Relaxed structures from a DFT study of randomly placed interstitial O atoms in W (Im-3m); 6.0 per 100 lattice sites

They can include metastable forms, forms that only their symmetry keeps from distorting, and reference structures, such as a clean host or a free molecule. Many lattices were held, and may come from another functional. Learned potentials proposed many of the starting structures, and made any amorphous part.

A periodic cell (12 O and 200 W atoms), relaxed in PBEsol with the lattice free:
212
Lattice="-3.189 -6.3411 -12.7413 3.1894 -12.6785 6.3687 -14.3385 -1.5829 4.7737" pbc="T T T"
W -3.189 -6.33 -12.713
W -4.847 -7.908 -11.188
W -3.49 -9.577 -9.594
W -6.441 -9.506 -9.571
O -2.153 -8.071 -9.573
W -6.346 -6.352 -9.568
W -3.183 -6.304 -9.557
W -8.011 -11.061 -7.957
W -4.8 -11.069 -7.957
W -14.311 -7.907 -8.011
W -7.982 -7.919 -7.975
W -4.765 -4.793 -7.988
W -1.599 -14.286 -7.9
W -11.152 -8.066 -7.924
W -4.851 -7.905 -7.947
W -1.501 -11.105 -7.75
W -3.174 -9.477 -6.587
W -15.863 -9.448 -6.647
W -6.399 -15.893 -6.363
W -3.178 -15.88 -6.355
O -4.784 -13.341 -6.387
W -9.619 -12.693 -6.373
W -6.621 -12.676 -6.37
W -12.718 -12.645 -6.367
W -12.738 -9.51 -6.371
W -9.569 -9.518 -6.389
W -6.446 -9.501 -6.392
W -6.401 -6.36 -6.39
W -3.177 -6.338 -6.36
W -2.951 -12.652 -6.286
W -12.765 -6.338 -6.33
W -9.552 -6.336 -6.34
W -7.975 -17.419 -4.85
W -4.746 -17.429 -4.806
W -1.59 -17.435 -4.777
W -11.125 -14.27 -4.755
W -8 -14.28 -4.778
O -15.966 -11.905 -4.815
W -14.129 -11.075 -4.762
W -11.125 -11.106 -4.804
W -8.013 -11.095 -4.797
O -3.811 -9.51 -4.755
W -14.268 -7.884 -4.79
W -11.148 -7.912 -4.783
W -7.977 -7.905 -4.782
W -4.84 -7.795 -4.793
W -7.97 -4.739 -4.781
W -4.781 -4.741 -4.781
W -1.588 -4.748 -4.775
W -1.569 -14.296 -4.738
W -4.931 -11.152 -4.741
W -1.488 -11.081 -4.703
W -1.521 -7.895 -4.715
W -4.778 -14.329 -4.641
W -14.32 -14.33 -4.442
W -9.564 -9.547 -3.364
W -9.756 -19.002 -3.265
W -6.175 -19.026 -3.268
W -12.727 -15.858 -3.152
W -9.574 -15.857 -3.187
W -6.431 -15.892 -3.196
W -3.177 -15.927 -3.201
W 0.056 -15.886 -3.197
W -12.713 -12.672 -3.151
W -9.574 -12.692 -3.185
W -6.448 -12.698 -3.181
W 0.046 -12.688 -3.17
W -3.178 -12.626 -3.235
W -12.711 -9.499 -3.185
W -6.428 -9.497 -3.195
W -15.905 -6.348 -3.197
W -12.761 -6.311 -3.211
W -9.564 -6.283 -3.221
W -6.37 -6.293 -3.221
W -3.177 -6.334 -3.189
W -6.372 -3.167 -3.151
W -3.176 -3.194 -3.163
W -15.824 -9.43 -2.962
W -3.102 -9.489 -2.949
O -7.965 -19.01 -2.495
W -1.323 -14.333 -1.652
W -4.798 -17.451 -1.613
W -14.318 -17.441 -1.564
W -11.133 -17.428 -1.581
W -11.138 -14.278 -1.582
W -8.042 -14.251 -1.587
W -5.049 -14.319 -1.645
W -11.163 -11.144 -1.596
W -7.971 -11.135 -1.596
W -1.501 -11.064 -1.588
W -4.855 -11.044 -1.608
O -9.558 -8.701 -1.59
W -14.329 -7.89 -1.55
W -7.785 -7.854 -1.598
W -4.763 -7.889 -1.606
W -1.552 -7.876 -1.588
W -11.318 -7.835 -1.611
W -14.329 -4.78 -1.626
W -11.122 -4.751 -1.621
W -7.976 -4.714 -1.625
W -4.767 -4.717 -1.622
W -1.594 -4.742 -1.608
W -1.593 -1.579 -1.596
W -7.99 -17.296 -1.525
W -14.264 -14.284 -1.469
O -3.186 -13.711 -1.51
W -14.297 -11.076 -1.536
W 0.015 -6.325 -0.062
W -6.354 -6.216 -0.138
W -12.726 -19.031 -0.006
W -3.171 -16.076 -0.047
W -12.71 -15.867 0.012
W 0.022 -15.9 -0.017
W -9.568 -15.832 0.023
W -6.401 -15.846 0.017
W -12.706 -12.68 0.009
W -9.558 -12.692 0.002
W -6.397 -12.677 0.015
W 0.048 -12.675 -0.001
W -3.209 -12.399 0.014
W -6.406 -9.559 -0.012
W -12.716 -9.506 0.001
W -3.314 -9.468 -0.009
W 0.201 -9.487 -0.006
W -12.762 -6.297 -0.02
W -9.552 -6.262 -0.01
W -3.2 -6.306 -0.028
W -3.191 -3.158 -0.024
W -0.007 -3.163 -0.03
W -9.528 -3.143 -0.027
W -6.37 -3.138 -0.014
W -9.585 -9.599 0.149
O -3.181 -14.242 0.704
O -1.552 -9.487 0.901
W -11.196 -7.895 1.506
O -6.374 -7.266 1.544
W -1.637 -4.739 1.537
W -7.959 -1.594 1.52
W -11.144 -17.43 1.581
W -7.962 -17.431 1.594
W -11.143 -14.268 1.559
W -7.991 -14.254 1.6
W -4.932 -14.253 1.643
W 1.479 -14.325 1.582
W -14.305 -11.074 1.605
W -11.149 -11.117 1.604
W -7.959 -11.107 1.613
W -4.817 -11.074 1.629
W -8.189 -7.968 1.583
W -14.347 -7.909 1.559
W -4.551 -7.936 1.646
W -14.345 -4.771 1.598
W -11.122 -4.743 1.562
W -7.978 -4.7 1.581
W -4.769 -4.69 1.587
W -4.763 -1.584 1.555
W -1.444 -14.302 1.661
W -1.554 -11.282 1.682
W -1.537 -7.676 1.654
W -12.706 -12.672 3.147
W -12.728 -9.498 3.122
W -12.761 -6.307 3.072
W -12.731 -3.163 3.106
W -9.554 -3.152 3.149
W -12.668 -15.865 3.175
W -9.533 -15.851 3.171
W -6.392 -15.833 3.189
W -9.539 -12.665 3.167
W -6.386 -12.68 3.199
W 0.049 -12.698 3.235
W -6.391 -9.553 3.222
W -9.578 -9.537 3.199
W -3.182 -9.541 3.239
W 0.075 -9.527 3.217
W -9.552 -6.32 3.161
W -3.213 -6.295 3.215
W 0.021 -6.34 3.221
W -6.384 -3.148 3.153
W -3.191 -12.683 3.254
W -6.373 -6.285 3.291
W -11.193 -7.898 4.484
W -11.125 -14.215 4.574
W -1.567 -7.986 4.635
W -7.948 -7.93 4.743
W -11.125 -4.738 4.707
W -1.592 -14.259 4.776
W -7.963 -14.248 4.764
W -4.783 -14.249 4.77
W -11.116 -11.088 4.777
W -7.948 -11.095 4.772
W -4.782 -11.097 4.772
W -1.58 -11.098 4.791
W 1.593 -11.061 4.825
W -4.792 -7.948 4.773
W -7.972 -4.756 4.781
W -12.809 -6.303 6.092
W -9.387 -15.898 6.329
O -11.127 -14.964 6.38
W -6.36 -12.672 6.352
W -3.177 -12.676 6.36
W 0.004 -12.671 6.361
W -12.729 -12.637 6.38
W -9.531 -12.616 6.367
W -12.756 -9.49 6.393
W -9.495 -9.541 6.364
W -6.376 -9.513 6.368
O -10.764 -7.966 6.386
W -7.982 -14.25 7.924
W -7.978 -11.087 7.933
W -11.137 -11.083 7.977
W -11.141 -14.184 8.172
W -9.575 -12.638 9.583

A periodic cell (12 O and 200 W atoms), relaxed in PBEsol with the lattice free:
212
Lattice="0.0055 -6.3266 -12.653 -12.7672 -6.3177 3.1644 -6.4356 12.7239 -6.3583" pbc="T T T"
W -8.01 4.753 -17.315
W -18.91 0.128 -15.856
W -9.741 0.101 -15.853
W -6.386 6.382 -15.862
W -12.794 3.226 -15.841
W -9.639 3.23 -15.831
W -6.412 3.213 -15.85
O -4.886 -0.258 -15.464
W -17.564 -1.512 -14.255
W -14.404 -1.519 -14.268
W -11.293 -1.506 -14.252
W -8.296 -1.461 -14.284
W -14.384 1.648 -14.26
W -4.823 1.629 -14.263
W -17.52 1.664 -14.258
W -11.24 1.653 -14.257
W -11.2 4.8 -14.274
W -8.007 4.797 -14.264
W -8.076 1.663 -14.249
O -6.346 -1.712 -14.098
W -4.396 -1.65 -14.075
W -6.404 3.202 -12.757
W -15.979 -3.112 -12.688
W -12.787 -3.091 -12.663
W -15.97 0.052 -12.685
W -12.806 0.067 -12.685
W -9.661 0.069 -12.671
W -15.966 3.217 -12.689
W -12.789 3.227 -12.69
W -9.616 3.216 -12.69
W -9.6 6.335 -12.706
W -6.419 6.369 -12.71
W -9.551 -6.272 -12.59
W -6.374 -6.293 -12.584
W -3.367 -6.285 -12.613
W -15.716 -6.236 -12.639
W -12.7 -6.221 -12.56
W -3.054 -3.207 -12.58
W -9.609 -3.085 -12.637
W -6.354 -3.136 -12.59
W -3.087 0.036 -12.615
W -6.429 0.053 -12.639
W -4.857 4.835 -11.155
W -11.09 -7.895 -11.071
W -4.764 -7.902 -11.054
W -11.136 -4.688 -11.061
W -7.96 -4.711 -11.064
W -4.733 -1.567 -11.066
W -17.591 -1.532 -11.137
W -14.382 -1.526 -11.133
W -11.2 -1.528 -11.097
W -8.003 -1.537 -11.079
W -17.586 1.638 -11.127
W -14.388 1.644 -11.12
W -8.012 1.613 -11.123
W -4.85 1.56 -11.134
W -11.194 1.655 -11.113
W -14.369 4.78 -11.121
W -11.198 4.801 -11.119
W -8.027 4.8 -11.123
W -8.002 7.945 -11.121
W -14.219 -7.894 -11.045
W -7.928 -7.896 -11.048
W -14.302 -4.663 -11.048
W -4.787 -4.719 -11.035
W -1.531 -4.722 -11.032
W -6.42 3.207 -9.779
W -16.012 -3.114 -9.592
W -16.026 0.089 -9.58
W -12.752 0.096 -9.572
W -9.641 3.224 -9.55
W -12.681 -9.484 -9.479
W -9.511 -9.488 -9.489
W -12.679 -6.338 -9.491
W -9.519 -6.328 -9.5
W -6.361 -6.328 -9.49
W -3.163 -6.338 -9.49
W -3.144 -3.163 -9.49
W -12.681 -3.127 -9.523
W -9.543 -3.124 -9.511
W -6.362 -3.132 -9.492
W -9.601 0.037 -9.54
W -6.393 0.016 -9.533
W -3.183 0.018 -9.5
W -19.173 3.199 -9.54
W -15.99 3.163 -9.536
W -12.798 3.214 -9.534
W -12.756 6.36 -9.537
W -9.624 6.394 -9.545
W -6.438 6.384 -9.541
W -6.391 9.51 -9.53
W -3.471 3.211 -9.383
W -14.395 -1.274 -8.183
W -11.079 -4.771 -7.963
W -4.762 -4.785 -7.952
W -7.938 -4.749 -7.953
W -4.789 -1.572 -7.986
W -1.534 -1.587 -7.973
W -11.124 -1.539 -7.97
W -17.595 1.644 -7.956
W -14.401 1.68 -7.956
W -11.203 1.661 -7.961
W -11.231 4.811 -7.964
W -11.197 7.973 -7.952
W -14.286 -7.933 -7.906
W -11.101 -7.923 -7.918
W -7.938 -7.916 -7.914
W -14.241 -4.896 -7.901
W -1.554 -4.794 -7.932
W -7.974 -1.562 -7.948
W -8.068 1.533 -7.943
W -4.827 1.579 -7.928
O -6.929 3.222 -7.897
W -17.569 4.76 -7.93
W -14.384 4.796 -7.944
W -8.08 4.905 -7.938
W -4.861 4.89 -7.912
W -8.023 7.979 -7.95
W -4.839 7.969 -7.95
O -15.023 -3.096 -7.798
W -9.511 -6.366 -6.355
W -6.327 -6.355 -6.363
W -3.164 -3.396 -6.395
W -12.519 -3.346 -6.355
W -9.524 -3.188 -6.382
W -6.322 -3.179 -6.387
O -13.644 -1.678 -6.391
W -9.664 0.032 -6.41
W -6.379 0.024 -6.443
W -12.806 0.171 -6.402
W -3.196 0.26 -6.408
W -15.997 3.215 -6.366
W -12.827 3.251 -6.382
W -9.7 3.27 -6.376
W -9.668 6.414 -6.377
W -9.637 9.536 -6.376
W -6.385 9.526 -6.367
W -12.727 -9.508 -6.334
W -12.691 -6.394 -6.335
W -16.069 0.082 -6.342
W -15.969 6.372 -6.35
W -12.797 6.39 -6.344
W -6.467 6.426 -6.347
W -3.535 3.296 -6.247
W -6.439 3.251 -6.013
O -3.112 -1.562 -5.729
W -7.878 -4.803 -4.896
W -7.94 -1.761 -4.883
W -11.134 -7.964 -4.763
W -14.327 -4.755 -4.85
W -11.118 -4.787 -4.778
W -4.762 -4.772 -4.768
W -11.131 -1.522 -4.774
W -14.437 1.645 -4.798
W -11.265 1.684 -4.81
W -8.181 1.879 -4.793
W -17.561 4.803 -4.782
W -14.406 4.803 -4.787
W -11.266 4.825 -4.785
W -8.128 4.884 -4.768
W -14.375 7.966 -4.75
W -11.227 7.991 -4.773
W -8.09 8.023 -4.813
W -4.841 8.038 -4.816
W -4.823 -1.602 -4.701
W -1.41 -1.597 -4.727
W -4.745 1.615 -4.675
W -4.933 4.889 -4.679
W -14.462 -1.552 -4.601
O -7.34 0.103 -4.646
O -14.357 -3.28 -3.449
W -12.849 0.11 -3.311
W -6.78 6.534 -3.286
W -9.586 -6.596 -3.164
W -12.718 -6.35 -3.172
O -8.923 -4.768 -3.181
W -12.397 -3.235 -3.191
W -6.302 -3.169 -3.162
W -3.163 -3.209 -3.171
W -9.472 -2.914 -3.217
W -16.045 0.103 -3.161
W -9.832 0.148 -3.225
W -15.99 3.229 -3.196
W -12.832 3.242 -3.197
W -9.7 3.275 -3.179
W -15.929 6.393 -3.193
W -12.825 6.394 -3.194
W -3.07 0.034 -3.123
W -6.421 3.185 -3.08
W -3.142 3.152 -3.134
W -6.105 0.022 -3.039
O -8.002 0.038 -2.473
W -1.556 -1.642 -1.715
W -14.312 -4.751 -1.573
W -4.723 -1.605 -1.552
O -12.771 -0.987 -1.61
W -1.497 1.63 -1.6
W -14.384 1.703 -1.615
W -11.201 1.683 -1.587
W -11.124 -4.777 -1.533
W -7.875 -4.772 -1.468
W -7.883 -1.701 -1.504
W -10.908 -1.559 -1.526
W -14.644 -1.51 -1.531
W -4.735 1.625 -1.524
W -8.028 1.777 -1.517
W -12.689 -6.315 -0.008
W -12.709 -3.202 0.023
W -9.498 -3.176 0.023
W -6.332 -3.175 0.042
O -1.541 -0.621 -0.015
W -11.082 -4.72 1.585

A periodic cell (12 O and 200 W atoms), relaxed in PBEsol with the lattice free:
212
Lattice="-0.0087 12.7026 6.3903 -0.0022 6.3369 -12.7517 -15.8945 0.0099 0.0021" pbc="T T T"
W -3.135 6.328 -12.713
W -0.013 6.339 -12.729
W -12.758 6.369 -12.717
W -1.581 7.939 -11.152
W -14.335 7.983 -11.169
W -11.146 7.98 -11.175
W -4.716 7.952 -11.176
W -7.951 7.982 -11.146
W -6.282 6.355 -9.767
W -3.169 6.344 -9.56
W -9.596 6.361 -9.594
W -0.014 6.369 -9.556
W -12.738 6.525 -9.636
W -12.742 9.544 -9.585
W -9.571 9.532 -9.594
W -6.339 9.505 -9.583
W -3.162 9.505 -9.561
W -0.011 9.508 -9.567
W -6.335 12.654 -9.55
O -12.696 4.812 -8.672
W -4.72 4.758 -7.953
O -7.12 6.354 -7.993
W -14.324 7.935 -7.972
W -11.142 7.937 -7.975
W -4.716 7.943 -7.986
W -1.595 7.923 -7.978
W -8.025 8.098 -7.984
W -14.32 11.086 -8.005
W -11.163 11.08 -8.021
W -7.927 11.104 -8.011
W -4.757 11.089 -7.99
W -1.597 11.076 -7.99
W -7.893 14.235 -8.029
W -1.607 14.237 -7.997
W -14.321 14.252 -8.002
W -11.185 14.278 -8.035
W -4.741 14.255 -7.967
W -7.96 4.583 -7.927
W -10.915 4.749 -7.896
W -1.641 4.805 -7.907
W -14.467 4.819 -7.832
W -9.555 12.662 -6.653
W -0.036 15.835 -6.623
W -0.026 12.62 -6.465
W -9.588 15.828 -6.471
W -6.344 3.196 -6.369
W -3.191 3.19 -6.363
W -3.184 6.355 -6.357
W -12.753 9.494 -6.411
W -9.57 9.506 -6.408
W -6.328 9.502 -6.442
W -3.18 9.498 -6.404
W -0.013 9.485 -6.408
W -12.747 12.656 -6.422
W -6.324 12.675 -6.396
W -3.18 12.661 -6.408
W -6.301 15.815 -6.368
W -3.158 15.854 -6.373
W -9.521 3.145 -6.314
W -12.699 3.183 -6.291
W -0.033 3.212 -6.267
W -12.714 6.388 -6.31
W -9.553 6.366 -6.326
W -0.039 6.37 -6.335
W -12.768 15.847 -6.331
O -7.945 18.197 -6.347
W -6.296 6.351 -6.208
O -9.51 14.17 -5.288
W -14.34 11.041 -4.851
W -1.601 11.058 -4.851
W -11.121 4.773 -4.758
W -7.95 4.755 -4.774
W -4.735 4.766 -4.759
W -1.593 4.764 -4.762
W -14.311 7.92 -4.789
W -11.144 7.927 -4.793
W -4.718 7.938 -4.769
W -1.582 7.926 -4.785
W -7.976 7.962 -4.81
W -11.333 11.029 -4.798
W -7.791 11.096 -4.846
W -4.726 11.096 -4.809
O -9.583 11.959 -4.788
W -14.333 14.145 -4.783
W -1.645 14.21 -4.799
W -11.394 14.273 -4.752
W -4.694 14.266 -4.786
W -11.107 17.45 -4.783
W -4.747 17.433 -4.794
W -14.316 17.548 -4.758
W -1.64 17.514 -4.763
W -14.304 4.776 -4.749
W -7.652 14.337 -4.7
O -15.885 15.428 -4.722
W -7.974 17.386 -4.56
W -6.376 9.55 -3.423
W -0.015 12.523 -3.392
W -6.363 6.289 -3.289
W -15.892 3.184 -3.156
W -12.713 3.222 -3.169
W -9.527 3.236 -3.169
W -6.359 3.207 -3.161
W -3.162 3.18 -3.173
W -15.889 6.331 -3.186
W -12.717 6.343 -3.181
W -3.13 6.315 -3.192
W -9.545 6.357 -3.188
W -15.888 9.473 -3.214
W -12.751 9.481 -3.196
W -9.571 9.5 -3.184
W -3.107 9.512 -3.222
W -12.762 12.634 -3.17
W -6.314 12.689 -3.161
W -3.165 12.673 -3.237
W -12.764 15.751 -3.193
W -3.194 15.888 -3.178
W -9.561 15.855 -3.095
W -6.286 15.865 -3.133
W -9.543 12.706 -2.94
W -0.028 16.027 -2.882
W -14.304 1.648 -1.568
W -4.734 1.621 -1.588
W -11.127 1.651 -1.579
W -7.915 1.659 -1.589
W -7.964 4.729 -1.573
W -4.721 4.717 -1.579
W -1.563 4.746 -1.581
W -14.302 4.765 -1.594
W -11.132 4.775 -1.592
O -6.352 7.264 -1.559
W -14.32 7.89 -1.613
W -11.182 7.923 -1.613
W -4.469 7.853 -1.583
W -1.524 7.888 -1.602
W -8.196 7.972 -1.617
O -5.723 9.428 -1.566
W -14.296 11.017 -1.646
W -1.582 11.017 -1.635
W -11.146 11.096 -1.618
W -8.011 11.14 -1.606
W -4.746 11.198 -1.594
O -15.901 13.361 -1.612
W -4.776 14.294 -1.568
W -1.716 14.361 -1.599
W -1.589 1.617 -1.542
W -14.177 14.344 -1.541
W -11.126 14.292 -1.532
W -7.932 14.26 -1.538
W -3.107 12.676 -0.2
W -15.896 9.48 -0.054
W -12.732 9.465 -0.07
W -9.692 0.061 0.005
W -6.173 0.062 -0.029
W -15.894 3.186 0.013
W -12.726 3.202 -0.003
W -9.531 3.197 0
W -6.341 3.183 0.006
W -3.154 3.182 0.015
W -15.887 6.333 -0.008
W -12.721 6.335 -0.011
W -9.552 6.34 -0.014
W -3.133 6.303 0.03
W -9.581 9.529 0.011
W -3.087 9.506 0.024
W -12.737 12.701 -0.014
W -6.405 12.697 0
W -9.547 12.72 0.079
W -6.342 6.274 0.158
W -0.014 12.672 0.234
W -6.45 9.562 0.254
W -14.293 11.001 1.385
W -11.211 11.1 1.42
W -7.951 4.742 1.603
W -4.739 4.73 1.619
W -1.576 4.744 1.605
W -14.311 4.762 1.579
W -11.145 4.763 1.573
W -14.31 7.901 1.571
W -11.151 7.912 1.573
W -7.96 7.884 1.597
W -4.736 7.876 1.599
W -1.574 7.894 1.596
W -4.793 10.934 1.637
W -1.545 11.038 1.638
W -7.945 11.13 1.596
O -3.897 12.707 1.585
W -11.124 14.32 1.619
W -7.929 14.32 1.621
W -1.575 14.336 1.63
W -14.298 14.356 1.611
W -4.824 14.451 1.62
W -9.556 6.299 3.127
W -0.028 9.437 3.115
W -15.892 6.327 3.157
W -12.734 6.325 3.155
W -3.17 6.326 3.181
W -9.507 9.338 3.171
W -12.762 9.429 3.157
W -6.336 9.463 3.218
W -3.178 9.495 3.204
O -10.331 11.141 3.176
O -14.318 11.785 3.167
W -6.379 12.708 3.219
W -0.154 12.76 3.249
W -12.653 12.859 3.21
W -9.491 12.935 3.228
W -3.163 12.705 3.399
W -7.873 11.049 4.617
W -4.76 11.095 4.794
W -1.591 11.103 4.792
W -11.205 11.12 4.943
W -14.303 11.108 4.992
